Relaxed point defects in HfN2Zn (P3m1)

Each is one defect in a periodic cell, named by the atoms that it adds and removes. Nearby atoms may have rearranged, and its site needn't be the most stable one. Unless it was free, the lattice is the bulk crystal's, which may come from another functional.

Hf in place of one N atom (Hf19N35Zn18, charge +1), loosely relaxed in r2SCAN:
72
Lattice="9.7379 0 0 4.869 8.4333 0 0 0 10.5617" pbc="T T T"
N 3.356 1.877 1.141
N 8.066 4.798 1.147
N 6.56 7.413 1.135
N 12.937 7.409 1.147
N 9.751 7.507 1.097
N 6.39 1.898 1.157
N 4.877 4.697 1.175
N 11.426 4.783 1.151
Zn 2 0.725 2.074
Zn 7.751 0.731 2.078
Zn 9.738 4.192 2.073
Zn 4.875 0.923 2.194
Zn 3.279 3.77 2.225
Zn 6.458 3.768 2.23
Zn 4.863 6.526 2.229
Zn 8.151 6.588 2.19
Zn 11.339 6.579 2.192
Hf 9.744 1.883 3.009
N 1.592 0.959 4.091
N 4.867 0.952 4.137
N 8.14 0.951 4.088
N 9.738 3.707 4.089
N 8.109 6.559 4.136
N 11.372 6.552 4.135
N 3.239 3.743 4.165
N 6.503 3.743 4.168
N 4.872 6.572 4.166
Hf 6.491 0.002 5.09
Hf 4.864 2.809 5.102
Hf 6.486 5.616 5.102
Hf 9.736 5.617 5.091
Hf 12.979 5.62 5.099
Hf 8.11 8.427 5.095
Hf 1.681 2.841 5.288
Hf 8.055 2.838 5.29
Hf 4.861 8.37 5.287
N 9.737 7.496 6.396
N 3.245 1.88 6.465
N 6.502 1.867 6.469
N 9.743 1.879 6.509
N 4.875 4.691 6.471
N 8.126 4.685 6.46
N 11.359 4.688 6.458
N 6.494 7.512 6.458
N 12.988 7.508 6.465
Zn 4.872 0.926 7.441
Zn 8.119 6.564 7.434
Zn 11.353 6.572 7.437
Zn 3.288 3.772 7.531
Zn 6.454 3.769 7.531
Zn 4.869 6.521 7.532
Zn 1.616 0.942 7.571
Zn 8.118 0.942 7.579
Zn 9.737 3.747 7.566
N 8.116 6.561 9.349
N 4.876 0.941 9.356
N 3.22 3.736 9.448
N 6.52 3.733 9.445
N 4.868 6.595 9.447
N 11.367 6.564 9.352
N 1.587 0.967 9.497
N 8.16 0.968 9.506
N 9.741 3.71 9.493
Hf 9.732 5.643 10.285
Hf 8.13 8.422 10.295
Hf 11.338 8.414 10.302
Hf 4.87 2.807 10.381
Hf 6.496 5.624 10.394
Hf 12.979 5.622 10.39
Hf 1.64 2.823 10.511
Hf 8.094 2.825 10.514
Hf 4.87 8.404 10.51

Hf in place of one N atom (Hf19N35Zn18, charge +3), loosely relaxed in r2SCAN:
72
Lattice="9.7379 0 0 4.869 8.4333 0 0 0 10.5617" pbc="T T T"
N 6.492 1.887 1.186
N 9.624 1.955 1.17
N 4.885 4.686 1.221
N 8.11 4.695 1.176
N 11.396 4.684 1.196
N 9.805 7.466 1.156
N 13.007 7.478 1.196
N 3.278 1.777 1.334
N 6.584 7.549 1.331
Zn 7.888 0.808 2.188
Zn 5.121 0.878 2.237
Zn 6.497 3.742 2.242
Zn 9.737 4.014 2.178
Zn 8.299 6.384 2.231
Zn 11.413 6.534 2.211
Zn 3.255 3.746 2.251
Zn 4.869 6.551 2.253
Hf 2.451 0.462 2.78
Zn 9.979 1.753 3.126
N 4.716 0.888 4.143
N 8.149 0.97 4.129
N 9.719 3.713 4.124
N 11.362 6.563 4.149
N 8.086 6.719 4.141
N 3.219 3.724 4.182
N 6.479 3.755 4.176
N 4.88 6.601 4.183
Hf 4.833 2.801 5.113
Hf 3.25 5.618 5.135
Hf 6.474 5.64 5.108
Hf 9.724 5.64 5.079
Hf 11.34 8.42 5.102
Hf 8.062 2.835 5.187
Hf 11.375 2.845 5.258
Hf 4.85 8.398 5.273
Hf 8.159 8.399 5.584
N 6.499 1.871 6.45
N 8.127 4.689 6.446
N 11.372 4.659 6.446
N 13.003 7.514 6.437
N 3.278 1.886 6.544
N 9.755 1.871 6.476
N 4.865 4.697 6.474
N 9.814 7.465 6.489
N 6.489 7.477 6.555
Zn 8.104 0.936 7.528
Zn 6.444 3.77 7.52
Zn 9.741 3.767 7.525
Zn 11.396 6.532 7.481
Zn 1.542 0.997 7.605
Zn 4.996 1.036 7.568
Zn 3.295 3.752 7.57
Zn 8.073 6.391 7.569
Zn 4.891 6.513 7.577
N 8.15 0.916 9.448
N 9.767 3.721 9.446
N 11.399 6.533 9.406
N 1.627 0.934 9.51
N 4.883 0.939 9.463
N 3.242 3.704 9.5
N 6.47 3.755 9.453
N 8.115 6.54 9.462
N 4.9 6.579 9.505
Hf 9.767 5.617 10.35
Hf 4.885 2.804 10.448
Hf 8.124 2.784 10.391
Hf 3.272 5.585 10.418
Hf 8.126 8.409 10.351
Hf 11.367 8.383 10.353
Hf 9.734 0.004 10.494
Hf 11.331 2.787 10.496
Hf 6.49 5.581 10.455

Hf in place of one N atom (Hf19N35Zn18, charge +5), loosely relaxed in r2SCAN:
72
Lattice="9.7379 0 0 4.869 8.4333 0 0 0 10.5617" pbc="T T T"
N 9.74 7.498 1.098
N 3.277 1.876 1.177
N 6.443 1.884 1.176
N 4.869 4.688 1.172
N 8.09 4.71 1.151
N 11.377 4.71 1.171
N 6.503 7.462 1.152
N 12.965 7.451 1.17
Zn 2.194 0.603 2.213
Zn 7.607 0.645 2.158
Zn 4.878 0.912 2.178
Zn 3.26 3.758 2.236
Zn 6.46 3.755 2.238
Zn 9.733 4.442 2.226
Zn 4.857 6.534 2.235
Zn 8.134 6.578 2.175
Zn 11.342 6.587 2.178
Hf 9.754 1.894 3.042
N 1.525 1.004 4.043
N 8.24 1.008 4.032
N 9.748 3.643 4.049
N 4.87 0.936 4.125
N 8.136 6.573 4.121
N 11.356 6.565 4.126
N 3.224 3.738 4.171
N 6.527 3.74 4.171
N 4.878 6.595 4.168
Hf 4.871 2.824 5.07
Hf 3.258 5.619 5.068
Hf 6.485 5.62 5.064
Hf 9.741 5.658 5.138
Hf 8.143 8.424 5.133
Hf 11.331 8.42 5.113
Hf 1.71 2.861 5.365
Hf 8.034 2.86 5.358
Hf 4.871 8.339 5.358
N 3.25 1.87 6.443
N 6.513 1.867 6.44
N 8.14 4.691 6.444
N 11.358 4.697 6.442
N 6.509 7.521 6.443
N 9.75 7.508 6.369
N 12.985 7.524 6.438
N 9.747 1.88 6.502
N 4.88 4.697 6.455
Zn 4.885 0.97 7.451
Zn 3.336 3.807 7.531
Zn 6.422 3.8 7.53
Zn 4.872 6.481 7.528
Zn 8.087 6.551 7.456
Zn 11.392 6.568 7.452
Zn 1.623 0.943 7.559
Zn 8.118 0.94 7.563
Zn 9.742 3.744 7.558
N 4.861 0.956 9.362
N 3.227 3.735 9.441
N 6.495 3.731 9.44
N 8.09 6.542 9.366
N 11.372 6.541 9.364
N 4.856 6.568 9.437
N 1.586 0.955 9.477
N 8.14 0.951 9.479
N 9.735 3.705 9.475
Hf 9.723 5.637 10.273
Hf 8.128 8.407 10.27
Hf 11.322 8.409 10.268
Hf 1.663 2.835 10.395
Hf 4.865 2.808 10.415
Hf 8.062 2.831 10.396
Hf 3.247 5.619 10.414
Hf 6.477 5.618 10.427
Hf 4.86 8.374 10.395

Hf in place of one N atom (Hf19N35Zn18, charge +7), loosely relaxed in r2SCAN:
72
Lattice="9.7379 0 0 4.869 8.4333 0 0 0 10.5617" pbc="T T T"
N 9.747 7.504 1.135
N 3.24 1.896 1.195
N 6.509 1.898 1.191
N 4.878 4.692 1.193
N 8.118 4.666 1.181
N 11.376 4.671 1.192
N 6.477 7.509 1.179
N 13.013 7.505 1.189
Zn 4.872 0.922 2.211
Zn 8.145 6.576 2.209
Zn 11.34 6.577 2.209
Zn 2.27 0.574 2.31
Zn 7.476 0.571 2.301
Zn 3.27 3.767 2.266
Zn 6.474 3.76 2.267
Zn 9.749 4.487 2.313
Zn 4.865 6.543 2.267
Hf 9.734 1.867 3.049
N 4.868 0.917 4.148
N 1.492 1.017 4.059
N 8.244 1.015 4.059
N 9.74 3.585 4.064
N 8.136 6.57 4.143
N 11.344 6.565 4.146
N 3.217 3.73 4.188
N 6.524 3.73 4.189
N 4.87 6.596 4.19
Hf 4.864 2.818 5.077
Hf 3.25 5.613 5.078
Hf 6.48 5.613 5.073
Hf 9.733 5.657 5.187
Hf 8.143 8.41 5.189
Hf 11.315 8.407 5.186
Hf 1.708 2.858 5.384
Hf 8.025 2.855 5.386
Hf 4.863 8.332 5.387
N 9.744 7.497 6.404
N 3.243 1.857 6.47
N 6.506 1.855 6.476
N 9.744 1.876 6.53
N 4.874 4.686 6.456
N 8.137 4.686 6.473
N 11.347 4.69 6.469
N 6.503 7.516 6.473
N 12.98 7.516 6.476
Zn 4.875 0.993 7.495
Zn 3.338 3.799 7.515
Zn 6.404 3.803 7.52
Zn 4.868 6.456 7.519
Zn 8.069 6.535 7.495
Zn 11.407 6.539 7.493
Zn 1.612 0.945 7.586
Zn 8.129 0.945 7.588
Zn 9.739 3.734 7.586
N 4.867 0.967 9.411
N 3.265 3.76 9.429
N 6.469 3.762 9.433
N 4.871 6.528 9.433
N 8.091 6.543 9.412
N 11.387 6.539 9.411
N 1.58 0.961 9.512
N 8.152 0.958 9.514
N 9.739 3.694 9.515
Hf 1.733 2.87 10.327
Hf 7.995 2.867 10.336
Hf 9.729 5.633 10.295
Hf 4.86 8.298 10.332
Hf 8.124 8.412 10.295
Hf 11.33 8.409 10.294
Hf 4.858 2.804 10.462
Hf 6.484 5.616 10.478
Hf 12.975 5.612 10.462

Hf in place of one N atom (Hf19N35Zn18, charge -1), loosely relaxed in r2SCAN:
72
Lattice="9.7379 0 0 4.869 8.4333 0 0 0 10.5617" pbc="T T T"
Hf 1.626 2.812 0.007
Hf 8.099 2.818 0.001
N 9.75 7.503 1.13
N 3.365 1.876 1.166
N 6.388 1.899 1.178
N 4.875 4.691 1.177
N 8.06 4.8 1.163
N 11.428 4.786 1.172
N 6.557 7.397 1.154
N 12.941 7.396 1.164
Zn 2.029 0.711 2.119
Zn 7.701 0.696 2.119
Zn 9.74 4.197 2.109
Zn 4.875 0.924 2.245
Zn 8.147 6.583 2.247
Zn 11.344 6.571 2.245
Zn 3.284 3.772 2.253
Zn 6.452 3.773 2.256
Zn 4.867 6.517 2.254
Hf 9.724 1.86 3.023
N 1.648 0.919 4.055
N 8.086 0.915 4.056
N 9.738 3.784 4.054
N 4.87 0.966 4.176
N 3.245 3.745 4.182
N 6.503 3.741 4.185
N 8.095 6.549 4.185
N 11.387 6.546 4.175
N 4.871 6.571 4.182
Hf 6.505 0.004 5.128
Hf 4.861 2.804 5.146
Hf 3.242 5.614 5.142
Hf 6.473 5.607 5.139
Hf 9.729 5.581 5.117
Hf 8.082 8.432 5.119
Hf 11.335 2.79 5.248
Hf 9.73 0.018 5.285
Hf 8.13 2.789 5.274
N 3.241 1.881 6.501
N 6.499 1.875 6.504
N 4.879 4.694 6.502
N 8.13 4.681 6.506
N 11.355 4.682 6.495
N 6.494 7.509 6.507
N 9.745 7.503 6.453
N 12.986 7.502 6.506
N 9.746 1.876 6.615
Zn 4.868 0.917 7.457
Zn 3.248 3.753 7.533
Zn 6.487 3.755 7.534
Zn 4.87 6.556 7.534
Zn 8.139 6.574 7.452
Zn 11.338 6.575 7.454
Zn 1.643 0.941 7.599
Zn 8.095 0.933 7.602
Zn 9.744 3.767 7.596
N 4.873 0.931 9.385
N 8.12 6.561 9.38
N 11.361 6.561 9.382
N 1.591 0.962 9.535
N 8.152 0.962 9.537
N 3.214 3.725 9.469
N 6.522 3.722 9.463
N 9.742 3.708 9.532
N 4.865 6.595 9.463
Hf 9.731 5.635 10.322
Hf 8.126 8.416 10.331
Hf 11.339 8.409 10.325
Hf 4.867 2.805 10.391
Hf 3.242 5.615 10.398
Hf 6.494 5.619 10.401
Hf 4.87 8.408 10.551

Hf in place of one N atom (Hf19N35Zn18, charge -3), loosely relaxed in r2SCAN:
72
Lattice="9.7379 0 0 4.869 8.4333 0 0 0 10.5617" pbc="T T T"
N 6.548 7.561 0.884
N 3.425 1.931 1.027
N 9.749 1.957 1.026
N 6.509 1.974 1.114
N 5.043 4.778 1.124
N 13.024 7.581 1.15
N 8.177 4.764 1.165
N 11.416 4.765 1.174
N 9.85 7.56 1.209
Zn 5.004 0.996 2.198
Zn 6.68 3.72 2.209
Zn 11.576 6.642 2.245
Zn 10.093 3.528 2.306
Zn 8.873 0.601 2.442
Zn 8.889 6.239 2.366
Zn 2.785 2.754 2.636
Zn 4.205 5.053 2.799
Hf 6.276 7.029 2.786
Zn 1.433 1.044 3.335
N 7.96 6.546 4.039
N 4.823 1.042 4.148
N 4.754 6.509 4.118
N 7.993 1.022 4.186
N 3.297 3.921 4.161
N 6.412 3.867 4.156
N 9.596 3.871 4.158
N 11.311 6.648 4.168
Hf 3.135 0.078 5.08
Hf 6.405 0.062 5.122
Hf 8.039 2.866 5.105
Hf 11.259 2.955 5.135
Hf 9.639 0.052 5.176
Hf 4.839 2.869 5.182
Hf 9.617 5.697 5.163
Hf 12.879 5.715 5.291
Hf 6.434 5.659 5.388
N 3.175 1.955 6.416
N 9.655 7.576 6.445
N 6.423 1.944 6.479
N 9.66 1.958 6.47
N 8.078 4.746 6.544
N 11.288 4.765 6.515
N 6.437 7.543 6.511
N 12.899 7.565 6.504
N 4.802 4.713 6.553
Zn 1.565 1.037 7.456
Zn 4.78 0.987 7.492
Zn 8.037 1.035 7.507
Zn 3.184 3.786 7.53
Zn 6.46 3.76 7.53
Zn 9.666 3.803 7.521
Zn 4.769 6.636 7.54
Zn 8.101 6.675 7.529
Zn 11.261 6.637 7.552
N 1.699 1.027 9.377
N 4.939 0.99 9.396
N 8.148 1.008 9.411
N 3.292 3.847 9.432
N 6.571 3.82 9.414
N 9.806 3.813 9.43
N 4.887 6.616 9.419
N 8.227 6.626 9.42
N 11.433 6.628 9.455
Hf 6.546 5.699 10.334
Hf 0.073 0.076 10.402
Hf 6.57 0.087 10.444
Hf 1.689 2.857 10.41
Hf 4.93 2.868 10.361
Hf 9.807 5.649 10.374
Hf 3.289 0.075 10.456
Hf 8.164 2.845 10.464
Hf 3.305 5.688 10.496

Hf in place of one N atom (Hf19N35Zn18, charge +2, atomic moments summing to 0.7 μB), loosely relaxed in r2SCAN:
72
Lattice="9.7379 0 0 4.869 8.4333 0 0 0 10.5617" pbc="T T T"
N 8.07 4.803 1.136
N 6.569 7.412 1.128
N 9.763 7.514 1.094
N 3.349 1.881 1.155
N 6.429 1.9 1.169
N 4.878 4.696 1.176
N 11.42 4.775 1.158
N 12.966 7.437 1.164
Zn 1.995 0.714 2.074
Zn 9.724 4.185 2.071
Zn 7.629 0.662 2.161
Zn 4.86 0.928 2.188
Zn 3.278 3.77 2.231
Zn 6.469 3.776 2.231
Zn 4.875 6.529 2.231
Zn 8.162 6.592 2.183
Zn 11.337 6.563 2.186
Hf 9.712 1.862 3.011
N 4.875 0.949 4.134
N 1.572 0.978 4.075
N 8.146 0.957 4.096
N 9.745 3.679 4.073
N 8.11 6.558 4.129
N 11.372 6.561 4.132
N 3.239 3.745 4.169
N 6.512 3.741 4.17
N 4.872 6.581 4.169
Hf 4.865 2.813 5.092
Hf 3.246 5.619 5.091
Hf 6.485 5.617 5.097
Hf 9.735 5.624 5.078
Hf 8.111 8.427 5.08
Hf 11.339 8.423 5.113
Hf 1.688 2.847 5.309
Hf 8.046 2.845 5.317
Hf 4.862 8.361 5.312
N 3.243 1.873 6.449
N 8.13 4.687 6.448
N 11.353 4.687 6.445
N 6.499 7.513 6.448
N 9.742 7.498 6.385
N 6.508 1.868 6.47
N 9.74 1.876 6.512
N 4.873 4.691 6.47
N 12.988 7.513 6.469
Zn 4.869 0.938 7.444
Zn 8.122 6.566 7.429
Zn 11.362 6.565 7.442
Zn 3.298 3.779 7.535
Zn 6.44 3.777 7.533
Zn 4.868 6.512 7.532
Zn 1.621 0.938 7.568
Zn 8.123 0.942 7.591
Zn 9.738 3.751 7.564
N 8.12 6.564 9.342
N 4.883 0.952 9.359
N 6.514 3.734 9.443
N 4.866 6.59 9.444
N 11.38 6.567 9.358
N 1.597 0.967 9.49
N 8.17 0.973 9.516
N 3.22 3.734 9.45
N 9.748 3.717 9.488
Hf 9.736 5.65 10.28
Hf 8.136 8.419 10.288
Hf 11.344 8.421 10.289
Hf 4.864 2.813 10.393
Hf 3.245 5.615 10.398
Hf 6.502 5.628 10.396
Hf 1.633 2.819 10.503
Hf 8.086 2.845 10.478
Hf 4.882 8.389 10.48

Hf in place of one N atom (Hf19N35Zn18, charge +4, atomic moments summing to 0.7 μB), loosely relaxed in r2SCAN:
72
Lattice="9.7379 0 0 4.869 8.4333 0 0 0 10.5617" pbc="T T T"
N 8.083 4.768 1.133
N 6.547 7.436 1.13
N 9.762 7.514 1.095
N 3.313 1.887 1.173
N 6.475 1.892 1.188
N 4.879 4.696 1.174
N 11.401 4.741 1.167
N 12.988 7.476 1.184
Zn 2.068 0.665 2.134
Zn 9.72 4.274 2.135
Zn 7.502 0.586 2.243
Zn 4.844 0.926 2.181
Zn 3.276 3.769 2.234
Zn 6.472 3.771 2.234
Zn 4.876 6.54 2.234
Zn 11.331 6.547 2.18
Zn 8.158 6.587 2.174
Hf 9.7 1.854 3.03
N 4.88 0.935 4.129
N 1.532 1 4.053
N 8.183 0.978 4.07
N 9.745 3.636 4.055
N 8.122 6.564 4.119
N 11.363 6.572 4.128
N 3.232 3.741 4.168
N 6.517 3.737 4.171
N 4.871 6.589 4.171
Hf 4.865 2.817 5.075
Hf 3.249 5.616 5.074
Hf 6.484 5.617 5.073
Hf 9.735 5.637 5.091
Hf 8.124 8.423 5.091
Hf 11.318 8.41 5.145
Hf 1.7 2.856 5.333
Hf 8.028 2.855 5.354
Hf 4.862 8.34 5.353
N 3.243 1.864 6.436
N 8.137 4.69 6.439
N 11.35 4.69 6.437
N 6.506 7.518 6.439
N 9.743 7.5 6.372
N 6.508 1.864 6.461
N 9.741 1.877 6.505
N 4.873 4.691 6.457
N 12.984 7.517 6.459
Zn 8.114 6.564 7.434
Zn 4.866 0.963 7.456
Zn 3.314 3.79 7.528
Zn 6.422 3.79 7.531
Zn 4.87 6.483 7.53
Zn 11.381 6.553 7.455
Zn 1.625 0.942 7.56
Zn 8.127 0.946 7.586
Zn 9.741 3.752 7.559
N 8.114 6.561 9.346
N 4.885 0.965 9.368
N 3.236 3.743 9.443
N 6.505 3.736 9.439
N 4.865 6.582 9.439
N 11.391 6.563 9.367
N 1.604 0.969 9.48
N 8.17 0.972 9.503
N 9.753 3.72 9.479
Hf 9.738 5.655 10.272
Hf 8.14 8.417 10.274
Hf 11.348 8.425 10.279
Hf 1.663 2.837 10.428
Hf 4.87 2.821 10.41
Hf 8.076 2.856 10.421
Hf 3.255 5.62 10.411
Hf 6.5 5.628 10.412
Hf 4.887 8.38 10.423

Hf in place of one N atom (Hf19N35Zn18, charge +6, atomic moments summing to 0.5 μB), loosely relaxed in r2SCAN:
72
Lattice="9.7379 0 0 4.869 8.4333 0 0 0 10.5617" pbc="T T T"
N 9.745 7.506 1.104
N 3.26 1.889 1.176
N 6.485 1.893 1.173
N 4.875 4.694 1.168
N 8.11 4.691 1.155
N 11.377 4.693 1.171
N 6.492 7.492 1.154
N 12.993 7.487 1.168
Zn 7.505 0.589 2.248
Zn 4.874 0.922 2.18
Zn 3.268 3.765 2.24
Zn 6.468 3.761 2.24
Zn 4.864 6.541 2.241
Zn 8.141 6.577 2.177
Zn 11.342 6.579 2.178
Zn 2.251 0.582 2.264
Zn 9.743 4.475 2.269
Hf 9.742 1.878 3.023
N 1.509 1.014 4.037
N 8.238 1.012 4.031
N 9.745 3.609 4.041
N 4.871 0.927 4.124
N 8.136 6.573 4.118
N 11.349 6.568 4.122
N 3.224 3.737 4.167
N 6.524 3.737 4.167
N 4.874 6.596 4.168
Hf 4.868 2.822 5.06
Hf 3.252 5.617 5.059
Hf 6.483 5.617 5.054
Hf 9.737 5.659 5.148
Hf 8.145 8.415 5.148
Hf 11.321 8.412 5.142
Hf 1.71 2.863 5.355
Hf 8.028 2.859 5.356
Hf 4.866 8.337 5.356
N 3.246 1.864 6.44
N 6.509 1.862 6.444
N 4.876 4.692 6.442
N 8.139 4.691 6.444
N 11.351 4.695 6.44
N 6.507 7.52 6.443
N 9.747 7.504 6.373
N 12.982 7.522 6.444
N 9.746 1.881 6.498
Zn 4.878 0.987 7.464
Zn 3.334 3.803 7.509
Zn 6.414 3.804 7.511
Zn 4.873 6.468 7.511
Zn 8.081 6.547 7.462
Zn 11.402 6.554 7.463
Zn 1.619 0.947 7.555
Zn 8.123 0.945 7.558
Zn 9.74 3.744 7.555
N 4.867 0.966 9.377
N 3.247 3.749 9.423
N 6.482 3.749 9.424
N 8.092 6.547 9.375
N 11.383 6.544 9.376
N 4.865 6.551 9.424
N 1.585 0.961 9.478
N 8.148 0.958 9.48
N 9.738 3.703 9.479
Hf 1.699 2.855 10.345
Hf 8.025 2.855 10.346
Hf 9.728 5.636 10.27
Hf 4.863 8.334 10.345
Hf 8.124 8.415 10.27
Hf 11.33 8.413 10.269
Hf 4.862 2.809 10.427
Hf 6.485 5.618 10.441
Hf 12.979 5.616 10.427

Hf in place of one N atom (Hf19N35Zn18, charge -2, atomic moments summing to 0.7 μB), loosely relaxed in r2SCAN:
72
Lattice="9.7379 0 0 4.869 8.4333 0 0 0 10.5617" pbc="T T T"
N 6.597 7.573 0.901
N 3.441 1.936 1.025
N 9.778 1.968 1.039
N 6.531 1.98 1.117
N 5.083 4.812 1.151
N 8.222 4.758 1.181
N 11.435 4.768 1.177
N 9.872 7.568 1.204
N 13.047 7.582 1.155
Zn 5.015 0.998 2.184
Zn 6.701 3.712 2.215
Zn 11.573 6.631 2.239
Zn 10.027 3.606 2.26
Zn 8.847 6.3 2.336
Zn 8.844 0.612 2.437
Zn 2.801 2.701 2.656
Zn 4.219 5.001 2.825
Hf 6.225 7.005 2.772
Zn 1.402 1.026 3.337
N 7.92 6.536 4.035
N 4.801 1.039 4.139
N 7.969 1.016 4.183
N 3.267 3.916 4.161
N 6.395 3.853 4.165
N 9.607 3.855 4.152
N 4.748 6.498 4.165
N 11.288 6.629 4.168
Hf 3.129 0.084 5.073
Hf 6.389 0.062 5.115
Hf 8.032 2.86 5.091
Hf 9.613 0.047 5.17
Hf 4.824 2.856 5.183
Hf 11.243 2.943 5.153
Hf 9.609 5.701 5.16
Hf 12.844 5.706 5.303
Hf 6.412 5.628 5.406
N 3.163 1.957 6.402
N 9.634 7.569 6.434
N 6.408 1.933 6.474
N 9.643 1.957 6.458
N 8.062 4.744 6.521
N 11.27 4.766 6.511
N 6.42 7.54 6.492
N 12.885 7.559 6.504
N 4.796 4.716 6.554
Zn 1.549 1.023 7.455
Zn 4.776 0.978 7.491
Zn 8.027 1.031 7.513
Zn 6.449 3.732 7.54
Zn 3.183 3.785 7.54
Zn 9.645 3.8 7.523
Zn 8.077 6.687 7.526
Zn 4.758 6.649 7.552
Zn 11.249 6.641 7.558
N 1.717 1.034 9.372
N 4.969 1.004 9.392
N 8.179 1.01 9.415
N 6.595 3.829 9.418
N 9.828 3.818 9.426
N 3.318 3.857 9.439
N 4.917 6.625 9.429
N 8.247 6.628 9.412
N 11.461 6.634 9.456
Hf 6.569 5.706 10.335
Hf 0.097 0.089 10.413
Hf 3.306 0.088 10.419
Hf 6.594 0.093 10.446
Hf 1.712 2.87 10.418
Hf 4.953 2.873 10.366
Hf 9.836 5.659 10.364
Hf 8.19 2.852 10.457
Hf 3.331 5.696 10.501

Hf in place of one N atom (Hf19N35Zn18, charge -4, atomic moments summing to 0.8 μB), loosely relaxed in r2SCAN:
72
Lattice="9.7379 0 0 4.869 8.4333 0 0 0 10.5617" pbc="T T T"
N 6.561 7.531 0.866
N 3.431 1.928 1.018
N 9.748 1.96 1.018
N 6.508 1.97 1.106
N 5.031 4.752 1.108
N 8.177 4.752 1.155
N 11.408 4.766 1.172
N 9.85 7.554 1.204
N 13.022 7.575 1.152
Zn 5.006 0.989 2.203
Zn 6.688 3.718 2.212
Zn 11.576 6.632 2.246
Zn 10.128 3.504 2.327
Zn 8.873 6.229 2.346
Zn 8.884 0.582 2.464
Zn 2.816 2.744 2.64
Zn 4.253 5.044 2.814
Hf 6.285 7.092 2.818
Zn 1.426 1.077 3.328
N 8.003 6.571 4.028
N 4.821 1.051 4.149
N 4.721 6.52 4.113
N 7.995 1.026 4.191
N 6.41 3.823 4.156
N 3.299 3.916 4.16
N 9.595 3.877 4.169
N 11.303 6.652 4.165
Hf 3.097 0.082 5.083
Hf 6.398 0.071 5.112
Hf 8.034 2.868 5.115
Hf 11.262 2.965 5.134
Hf 9.659 0.051 5.198
Hf 4.834 2.87 5.202
Hf 9.607 5.716 5.173
Hf 6.421 5.678 5.306
Hf 12.894 5.738 5.287
N 3.175 1.973 6.43
N 6.417 1.945 6.493
N 9.65 1.97 6.485
N 8.073 4.756 6.529
N 11.281 4.766 6.519
N 6.428 7.552 6.548
N 9.651 7.579 6.452
N 12.889 7.567 6.523
N 4.794 4.725 6.551
Zn 4.776 0.984 7.488
Zn 8.032 1.026 7.51
Zn 1.559 1.052 7.459
Zn 3.172 3.806 7.527
Zn 6.458 3.792 7.514
Zn 9.66 3.812 7.514
Zn 4.786 6.628 7.538
Zn 11.264 6.633 7.547
Zn 8.074 6.667 7.517
N 1.698 1.024 9.381
N 4.943 0.98 9.392
N 8.154 0.997 9.415
N 3.288 3.844 9.43
N 6.575 3.811 9.402
N 9.81 3.807 9.424
N 4.883 6.609 9.423
N 8.232 6.614 9.408
N 11.437 6.623 9.455
Hf 4.929 2.863 10.348
Hf 6.544 5.694 10.341
Hf 0.08 0.065 10.426
Hf 6.571 0.083 10.443
Hf 1.687 2.849 10.418
Hf 9.81 5.644 10.363
Hf 3.282 0.064 10.453
Hf 8.165 2.84 10.459
Hf 3.308 5.679 10.501

Hf in place of one Zn atom (Hf19N36Zn17, charge +1, atomic moments summing to 0.7 μB), loosely relaxed in r2SCAN:
72
Lattice="9.7379 0 0 4.869 8.4333 0 0 0 10.5617" pbc="T T T"
N 3.218 1.849 1.231
N 9.777 1.844 1.234
N 6.498 1.861 1.225
N 4.875 4.69 1.214
N 8.117 4.689 1.21
N 11.366 4.685 1.19
N 9.738 7.498 1.179
N 12.993 7.497 1.18
N 6.493 7.56 1.237
Hf 1.629 0.941 2.221
Zn 4.922 0.906 2.249
Zn 4.791 6.54 2.25
Zn 8.182 6.547 2.246
Zn 11.359 6.566 2.231
Zn 8.056 0.901 2.251
Zn 6.487 3.734 2.252
Zn 3.241 3.83 2.251
Zn 9.739 3.825 2.251
N 1.618 0.94 4.237
N 4.855 0.94 4.178
N 8.124 0.939 4.181
N 3.228 3.745 4.177
N 9.752 3.747 4.178
N 6.491 3.755 4.176
N 4.869 6.582 4.176
N 8.112 6.583 4.174
N 11.36 6.569 4.163
Hf 4.86 2.807 5.14
Hf 8.103 2.806 5.142
Hf 6.48 5.615 5.143
Hf 9.725 5.617 5.139
Hf 12.973 5.617 5.141
Hf 11.348 8.43 5.144
Hf 11.352 2.83 5.232
Hf 8.129 8.415 5.219
Hf 14.571 8.416 5.221
N 3.262 1.897 6.498
N 6.496 1.89 6.485
N 9.73 1.895 6.5
N 4.877 4.7 6.475
N 8.119 4.702 6.473
N 11.365 4.702 6.484
N 6.496 7.497 6.5
N 9.743 7.51 6.493
N 12.985 7.506 6.492
Zn 1.621 0.95 7.5
Zn 4.891 0.976 7.522
Zn 8.092 0.974 7.523
Zn 3.28 3.778 7.522
Zn 6.489 3.762 7.527
Zn 9.706 3.778 7.523
Zn 4.877 6.54 7.519
Zn 8.107 6.539 7.519
Zn 11.361 6.573 7.516
N 1.621 0.917 9.42
N 9.718 3.75 9.446
N 3.264 3.751 9.444
N 11.359 6.559 9.449
N 4.877 0.945 9.455
N 8.104 0.946 9.454
N 6.488 3.737 9.463
N 4.883 6.534 9.452
N 8.099 6.532 9.453
Hf 8.135 8.396 10.318
Hf 14.568 8.397 10.33
Hf 1.617 2.792 10.362
Hf 6.48 5.565 10.43
Hf 9.737 5.592 10.408
Hf 12.963 5.595 10.404
Hf 11.352 8.412 10.434
Hf 4.859 2.792 10.463
Hf 8.106 2.792 10.462
